Relaxed point defects in ZrMnGe (P-62m)

Each is one defect in a periodic cell, named by the atoms that it adds and removes. Nearby atoms may have rearranged, and its site needn't be the most stable one. Unless it was free, the lattice is the bulk crystal's, which may come from another functional.

One interstitial H atom (Ge12HMn12Zr12, net moment 34.2 μB), relaxed in r2SCAN with the lattice free:
37
Lattice="0 0 7.6366 -3.4122 5.9199 -3.8183 -10.2541 -5.93 -7.6366" pbc="T T T"
Mn -12.817 -1.477 -9.547
Ge -10.238 -5.903 -7.618
Zr -10.847 -0.012 -7.636
Mn -9.397 -4.447 -5.729
Ge -10.254 -1.984 -5.729
Mn -12.803 -1.47 -5.729
Mn -8.528 -0.013 -5.729
Ge -10.245 1.961 -5.729
Ge -10.238 -5.903 -3.839
Zr -8.244 -2.452 -3.819
Zr -10.847 -0.012 -3.821
Ge -6.832 -0.013 -3.824
Zr -8.238 2.426 -3.814
Zr -4.816 3.483 -3.831
Mn -9.406 -4.465 -1.91
Ge -10.253 -1.984 -1.91
Ge -3.46 -1.986 -1.91
Mn -6.006 -1.482 -1.91
Mn -8.525 -0.014 -1.91
Mn -5.994 1.444 -1.91
Ge -10.246 1.962 -1.91
Ge -3.423 1.973 -1.91
Ge -6.822 3.937 -1.91
Zr -8.244 -2.452 -0.002
Ge -6.832 -0.013 0.003
Zr -4.015 -0.008 -0.007
Zr -8.238 2.426 -0.007
Zr -1.409 2.442 -0.003
Zr -4.816 3.483 0.01
Mn -5.983 -1.482 1.908
Mn -1.684 -0.016 1.908
Mn -5.984 1.458 1.908
Ge -3.396 1.928 1.908
H -4.342 4.307 1.908
Zr -4.015 -0.008 3.823
Zr -1.409 2.442 3.819
Mn -1.696 0.02 5.726
